Relaxed structures from a DFT study of the aqueous equilibrium [MoO2F(OH)(H2O)2] ⇌ [MoO3F(H2O)2]⁻ + H⁺

They can include metastable forms and fragments. Learned potentials proposed many of the starting structures.

A dissolved species (1 F, 5 H, 1 Mo and 5 O atoms, singlet), relaxed in B3LYP-D4 in a continuum of water:
12
pbc="F F F"
Mo 0.086 0.493 -0.978
F 1.794 0.898 -0.182
O 0.656 -0.387 -2.317
O -1.683 -0.189 -0.749
O -0.318 2.028 -1.582
O 0.502 -1.493 0.269
O -0.378 1.178 1.224
H -1.757 -1.131 -0.519
H 0.467 -1.393 1.234
H 1.365 -1.897 0.081
H 0.368 1.181 1.847
H -1.102 0.711 1.672

A dissolved species (1 F, 3 H, 1 Mo and 4 O atoms, singlet), relaxed in B3LYP-D4 in a continuum of water:
9
pbc="F F F"
Mo -0.442 0.8 0.41
F -1.404 1.029 -1.206
O -0.587 2.377 1.016
O 1.426 0.614 0.566
O -1.259 -0.184 1.519
O -0.157 -1.238 -0.83
H 0.338 -1.157 -1.662
H 1.808 -0.282 0.528
H 0.277 -1.958 -0.342

A dissolved species (1 F, 1 H, 1 Mo and 3 O atoms, singlet), relaxed in B3LYP-D4 in a continuum of water:
6
pbc="F F F"
Mo 0.045 -0.284 0.308
F -1.547 -0.517 1.267
O 0.069 1.318 -0.635
O 1.353 -0.268 1.38
O 0.257 -1.59 -0.74
H -0.177 1.341 -1.58

A dissolved species with 12 outer waters (1 F, 29 H, 1 Mo and 17 O atoms, singlet), relaxed in B3LYP-D4 in a continuum of water:
48
pbc="F F F"
Mo 1.441 0.79 -1.65
F 2.936 1.938 -1.192
O 2.346 -0.386 -2.502
O -0.104 -0.213 -1.214
O 0.77 1.794 -2.852
O 2.26 -0.147 0.34
O 0.564 2.163 -0.021
H -0.069 -1.129 -0.799
H 1.588 -0.463 0.997
H 2.875 -0.921 0.2
H 1.182 2.774 0.473
H -0.021 1.746 0.659
O -0.134 -2.598 -0.09
H 0.025 -2.265 0.821
H -1.081 -2.893 -0.126
O 3.868 -2.264 -0.039
H 3.255 -2.749 -0.648
H 3.929 -2.814 0.756
O 3.835 1.591 1.833
H 3.828 1.238 2.735
H 3.293 0.957 1.305
O -2.748 -3.289 -0.292
H -3.28 -2.516 0.024
H -3.029 -4.035 0.258
O 0.41 -1.056 2.113
H 0.658 -1.186 3.041
H -0.267 -0.337 2.098
O -1.272 1.03 1.676
H -1.93 0.917 0.955
H -1.696 1.592 2.342
O 2.242 3.737 1.333
H 2.868 3.028 1.63
H 1.848 4.092 2.144
O 1.976 -3.16 -1.802
H 2.056 -2.289 -2.237
H 1.196 -3.055 -1.212
O -1.702 3.4 -1.185
H -0.842 3.118 -0.803
H -2.052 4.052 -0.559
O -4.141 -1.056 0.489
H -3.628 -0.327 0.073
H -4.055 -0.909 1.443
O -2.567 0.791 -0.846
H -2.44 1.759 -0.986
H -1.676 0.399 -1.042
O -4.113 -0.243 -2.941
H -3.587 0.137 -2.2
H -4.818 -0.742 -2.504

A dissolved species with 12 outer waters (1 F, 29 H, 1 Mo and 17 O atoms, singlet), relaxed in B3LYP-D4 in a continuum of water:
48
pbc="F F F"
Mo -0.62 1.408 -1.378
F 1.249 1.722 -1.799
O -0.983 0.733 -2.917
O -2.021 0.705 -0.325
O -1.157 3.03 -1.457
O 0.293 -0.628 -0.823
O 0.374 1.853 0.619
H -2.228 -0.281 -0.323
H 0.159 -0.955 0.103
H 1.254 -0.74 -1.021
H 1.304 1.494 0.682
H -0.1 1.531 1.431
O 2.931 -0.824 -1.533
H 3.315 -1.712 -1.48
H 2.637 -0.713 -2.476
O -1.348 4.675 0.875
H -0.764 4.234 1.511
H -1.279 4.119 0.073
O -1.872 -1.902 -3.1
H -1.6 -0.957 -3.127
H -2.608 -1.978 -3.727
O 1.773 -0.539 -3.984
H 1.046 0.059 -3.741
H 1.338 -1.424 -4.06
O -2.653 -1.854 -0.451
H -2.022 -2.373 0.071
H -2.394 -2.005 -1.392
O 1.206 1.022 4.574
H 0.359 1.049 4.067
H 0.96 0.737 5.467
O 2.863 0.833 0.797
H 2.771 0.188 1.535
H 2.965 0.288 -0.01
O -0.88 0.872 2.817
H -0.804 -0.055 2.497
H -1.811 1.151 2.651
O 2.308 -0.849 2.936
H 2.947 -1.438 3.365
H 1.993 -0.219 3.636
O -0.03 -1.515 1.72
H 0.844 -1.438 2.179
H -0.332 -2.425 1.858
O -3.302 1.745 1.854
H -4.088 1.203 2.019
H -2.94 1.419 0.996
O 0.483 -2.977 -4.08
H 0.851 -3.578 -3.414
H -0.386 -2.69 -3.713

A dissolved species (1 F, 1 Mo and 3 O atoms, charge -1, singlet), relaxed in B3LYP-D4 in a continuum of water:
5
pbc="F F F"
Mo 0.015 -0.009 0.022
F -1.052 0.582 -1.44
O -0.094 1.124 1.324
O -0.535 -1.555 0.571
O 1.666 -0.142 -0.476

A dissolved species (1 F, 2 H, 1 Mo and 4 O atoms, charge -1, singlet), relaxed in B3LYP-D4 in a continuum of water:
8
pbc="F F F"
Mo 0.104 -0.263 -0.348
F -0.124 1.228 1.002
O 1.065 0.472 -1.557
O -0.194 -1.875 -0.853
O 1.312 -0.843 1.063
O -1.737 0.271 -0.686
H 1.526 -0.13 1.687
H -1.951 1.139 -0.307

A dissolved species (1 F, 2 H, 1 Mo and 4 O atoms, charge -1, singlet), relaxed in B3LYP-D4 in a continuum of water:
8
pbc="F F F"
Mo -0.427 -0.09 -0.266
F 0.466 -0.162 -2.031
O -1.284 1.343 -0.664
O -1.363 -1.491 -0.583
O -0.681 -0.127 1.646
O 1.485 -0.049 0.255
H -0.261 0.578 2.166
H 2.064 -0.002 -0.523

A dissolved species (1 F, 2 H, 1 Mo and 4 O atoms, charge -1, singlet), relaxed in B3LYP-D4 in a continuum of water:
8
pbc="F F F"
Mo 0.06 -0.102 -0.991
F -1.526 -1.016 -0.39
O -0.149 -0.303 -2.699
O 0.123 1.613 -0.734
O 0.006 -0.108 1.582
O 1.597 -0.822 -0.631
H 0.707 0.464 1.935
H -0.817 0.273 1.929

A dissolved species (1 F, 4 H, 1 Mo and 5 O atoms, charge -1, singlet), relaxed in B3LYP-D4 in a continuum of water:
11
pbc="F F F"
Mo -1.101 -0.369 -0.063
F 0.325 -1.64 -0.659
O -1.882 -1.436 1.062
O -1.373 1.234 0.576
O -2.073 -0.447 -1.5
O 0.549 0.878 -1.371
O 0.761 -0.239 1.52
H 1.341 0.338 -1.528
H 0.867 1.681 -0.929
H 1.555 -0.67 1.164
H 1.031 0.67 1.726

A dissolved species (1 F, 2 H, 1 Mo and 4 O atoms, charge -1, singlet), relaxed in B3LYP-D4 in a continuum of water:
8
pbc="F F F"
Mo -0.622 0.115 -0.613
F -1.819 0.38 -2.084
O -1.157 1.383 0.455
O 0.846 -0.246 1.287
O -1.032 -1.522 -0.179
O 0.905 0.36 -1.415
H 1.427 0.519 1.431
H 1.451 -0.988 1.118

A dissolved species with 12 outer waters (1 F, 24 H, 1 Mo and 15 O atoms, charge -1, singlet), relaxed in B3LYP-D4 in a continuum of water:
41
pbc="F F F"
Mo 0.528 -0.482 1.237
F 1.7 0.951 0.708
O 0.298 -0.836 2.914
O -0.962 -0.748 0.356
O 1.577 -1.745 0.675
O -0.529 1.585 1.884
H -0.862 2.061 1.074
H -1.33 1.406 2.443
O -1.398 2.814 -0.341
H -2.125 2.294 -0.713
H -0.66 2.737 -1.002
O 2.252 -3.391 -3.38
H 2.745 -3.381 -4.214
H 1.402 -2.929 -3.579
O 3.167 -1.446 -1.593
H 2.931 -2.191 -2.193
H 2.638 -1.604 -0.781
O -0.098 -1.964 -3.647
H -0.668 -2.026 -4.428
H -0.655 -2.253 -2.875
O -3.303 -1.112 1.732
H -2.489 -1.003 1.183
H -4.039 -0.949 1.123
O 0.702 2.665 -2.035
H 0.6 3.211 -2.828
H 0.95 1.762 -2.37
O 1.459 0.253 -2.965
H 2.121 -0.254 -2.436
H 0.815 -0.434 -3.247
O -1.413 -2.746 -1.425
H -2.375 -2.826 -1.501
H -1.268 -2.022 -0.765
O -2.692 0.97 3.394
H -3.388 1.644 3.376
H -3.034 0.228 2.835
O 1.232 3.07 3.372
H 0.719 3.71 3.888
H 0.566 2.6 2.811
O 1.852 0.705 4.764
H 1.687 1.583 4.355
H 1.344 0.095 4.193

A dissolved species with 12 outer waters (1 F, 24 H, 1 Mo and 15 O atoms, charge -1, singlet), relaxed in B3LYP-D4 in a continuum of water:
41
pbc="F F F"
Mo -0.002 0.612 0.418
F -1.494 1.642 -0.189
O 0.655 1.792 1.511
O -0.289 -0.758 1.427
O 1.31 0.3 -0.703
O 1.403 -4.295 -0.286
H 1.668 -4.873 0.445
H 1.973 -3.487 -0.199
O 2.845 -2.004 -0.225
H 3.284 -1.64 0.579
H 2.251 -1.272 -0.496
O -3.799 2.396 -2.6
H -4.402 2.431 -3.358
H -3.852 1.464 -2.267
O 0.598 -0.52 -3.251
H 1.038 -1.346 -3.505
H 1.082 -0.21 -2.455
O -4.448 4.157 -0.576
H -4.26 3.523 -1.31
H -5.414 4.232 -0.56
O 2.12 0.506 3.582
H 1.597 0.992 2.909
H 1.517 -0.18 3.905
O 3.755 1.478 -0.109
H 2.889 1.115 -0.402
H 4.34 1.369 -0.874
O -3.867 -0.124 -1.544
H -2.924 -0.405 -1.437
H -4.265 -0.791 -2.123
O 4.052 -0.537 1.824
H 4.07 0.206 1.18
H 3.389 -0.248 2.491
O -1.24 -0.818 -1.208
H -0.733 -0.808 -2.054
H -1.183 -1.748 -0.869
O -0.89 2.54 3.77
H -0.36 2.281 2.987
H -0.336 2.29 4.525
O -1.056 -3.153 0.182
H -0.201 -3.618 0.002
H -0.822 -2.493 0.865

A dissolved species with 12 outer waters (1 F, 26 H, 1 Mo and 16 O atoms, charge -1, singlet), relaxed in B3LYP-D4 in a continuum of water:
44
pbc="F F F"
Mo 1.171 1.3 -0.432
F -0.692 0.938 -0.874
O 1.651 1.334 -2.111
O 1.535 2.868 0.165
O -0.011 0.918 1.6
O 2.264 0.14 0.288
H 0.463 1.244 2.412
H -0.948 1.232 1.649
O -2.69 1.457 1.643
H -3.058 1.759 2.488
H -2.981 0.515 1.545
O -0.626 -1.811 1.792
H -0.202 -2.334 1.072
H -0.284 -0.894 1.703
O 3.695 0.751 2.532
H 4.035 -0.072 2.915
H 3.232 0.476 1.704
O 1.445 1.761 3.703
H 1.241 1.292 4.526
H 2.31 1.386 3.397
O -0.932 -2.476 -2.516
H -0.525 -2.86 -1.707
H -1.639 -1.876 -2.18
O -2.813 -0.669 -1.535
H -2.126 0.009 -1.381
H -3.059 -0.944 -0.624
O 0.454 -3.349 -0.247
H 1.343 -3.01 -0.542
H 0.579 -4.289 -0.049
O 2.719 -2.185 -1.154
H 2.339 -1.897 -2.019
H 2.66 -1.372 -0.603
O -3.164 -1.189 1.176
H -3.811 -1.735 1.646
H -2.262 -1.53 1.434
O 1.374 -1.191 -3.385
H 0.5 -1.561 -3.114
H 1.399 -0.281 -3.021
O -3.463 2.971 -0.561
H -4.406 2.802 -0.7
H -3.227 2.428 0.226
O 2.197 3.68 -3.464
H 2.315 3.432 -4.393
H 1.997 2.832 -3.007

A dissolved species with 12 outer waters (1 F, 26 H, 1 Mo and 16 O atoms, charge -1, singlet), relaxed in B3LYP-D4 in a continuum of water:
44
pbc="F F F"
Mo 0.381 -0.187 -1.162
F -0.692 -1.782 -0.848
O 0.37 -0.416 -2.894
O -0.196 1.444 -0.955
O -0.082 -0.353 1.18
O 2.042 -0.267 -0.706
H 0.087 0.539 1.574
H -1.071 -0.484 1.272
O -2.747 -0.474 1.354
H -3.057 -0.467 0.417
H -2.829 0.467 1.637
O 2.691 3.095 2.225
H 2.919 3.125 3.166
H 3.127 2.27 1.878
O 0.13 2.311 1.71
H 0.105 2.294 0.732
H 1.029 2.651 1.948
O 1.728 -2.55 -3.988
H 1.266 -1.736 -3.677
H 1.428 -2.672 -4.902
O 1.422 -2.379 2.239
H 0.881 -2.835 2.9
H 0.841 -1.665 1.878
O -2.734 2.465 -0.883
H -1.792 2.194 -0.992
H -2.856 3.242 -1.449
O 3.768 0.822 1.213
H 3.158 0.472 0.529
H 3.733 0.155 1.941
O -2.315 -0.99 -3.59
H -1.369 -0.76 -3.468
H -2.606 -0.455 -4.344
O -3.668 -0.142 -1.27
H -3.185 -0.471 -2.061
H -3.452 0.816 -1.234
O 3.596 -1.062 3.228
H 3.341 -0.64 4.063
H 2.792 -1.563 2.938
O -2.7 2.279 1.915
H -2.822 2.485 0.962
H -1.733 2.371 2.039
O 0.325 -4.112 -2.102
H 0.838 -3.651 -2.803
H -0.094 -3.381 -1.612

A dissolved species with 12 outer waters (1 F, 28 H, 1 Mo and 17 O atoms, charge -1, singlet), relaxed in B3LYP-D4 in a continuum of water:
47
pbc="F F F"
Mo 0.277 -0.88 -0.778
F -1.202 -2.273 -0.322
O 0.421 -1.482 -2.398
O 0.991 0.718 -0.87
O -0.715 -0.141 1.174
O 1.457 -1.78 0.145
H -0.615 0.818 1.382
H -0.514 -0.635 2.008
O -1.657 0.181 -1.432
H -1.711 1.139 -1.178
H -2.491 -0.238 -1.12
O -3.706 -1.396 -0.475
H -2.886 -1.902 -0.28
H -4.036 -1.108 0.389
O -0.173 -1.608 3.404
H -0.427 -2.468 2.971
H -0.778 -1.49 4.151
O -2.807 0.455 -4.722
H -2.957 0.464 -5.678
H -1.822 0.458 -4.623
O -0.341 2.541 1.64
H 0.643 2.427 1.651
H -0.586 2.924 2.495
O -0.792 -3.779 1.914
H 0.114 -4.112 1.72
H -1.02 -3.271 1.104
O -1.695 2.808 -0.751
H -2.56 3.224 -0.614
H -1.243 2.828 0.126
O 2.243 1.757 1.309
H 2.322 0.943 1.864
H 1.884 1.411 0.455
O 2.382 -0.733 2.54
H 1.578 -0.947 3.055
H 2.18 -1.14 1.667
O 1.831 -4.307 1.11
H 2.479 -4.24 1.828
H 1.789 -3.4 0.723
O -0.07 0.483 -4.38
H 0.113 -0.241 -3.743
H 0.075 1.303 -3.852
O 4.718 2.888 0.876
H 4.737 3.699 1.405
H 3.828 2.497 1.048
O 0.408 2.664 -2.674
H 0.754 1.999 -2.033
H -0.418 2.943 -2.234

A dissolved species with 12 outer waters (1 F, 28 H, 1 Mo and 17 O atoms, charge -1, singlet), relaxed in B3LYP-D4 in a continuum of water:
47
pbc="F F F"
Mo 0.309 -0.145 -1.012
F -0.629 -1.845 -0.601
O 0.027 -0.212 -2.733
O 0.584 1.578 -0.722
O 0.1 -0.136 1.318
O 1.889 -0.851 -0.812
H -0.251 0.725 1.635
H -0.447 -0.841 1.747
O -1.925 0.389 -0.749
H -2.198 1.312 -0.53
H -2.456 -0.206 -0.159
O 3.838 0.341 0.764
H 3.203 -0.117 0.169
H 3.559 1.283 0.705
O -0.562 2.571 1.605
H -0.069 2.428 0.767
H -1.461 2.767 1.28
O -0.074 -2.544 -4.217
H -0.039 -1.705 -3.703
H -0.356 -2.274 -5.103
O -3.404 -1.221 0.858
H -4.049 -0.72 1.38
H -2.753 -1.567 1.515
O 2.783 2.873 0.283
H 2.455 3.342 1.066
H 1.982 2.449 -0.106
O 0.031 -4.218 1.713
H 0.892 -3.781 1.471
H 0.256 -4.87 2.393
O -1.391 -2.084 2.504
H -1.447 -2.046 3.471
H -0.905 -2.926 2.284
O -0.802 3.503 -2.132
H -1.081 2.957 -2.903
H -0.22 2.887 -1.629
O 2.324 -2.951 1.034
H 2.623 -2.39 1.788
H 2.149 -2.3 0.321
O -2.683 2.99 -0.242
H -2.107 3.328 -0.977
H -3.593 3.214 -0.485
O -1.418 1.657 -4.139
H -0.93 0.938 -3.669
H -2.349 1.393 -4.093
O 3.164 -1.118 2.964
H 3.975 -1.358 3.436
H 3.458 -0.501 2.244
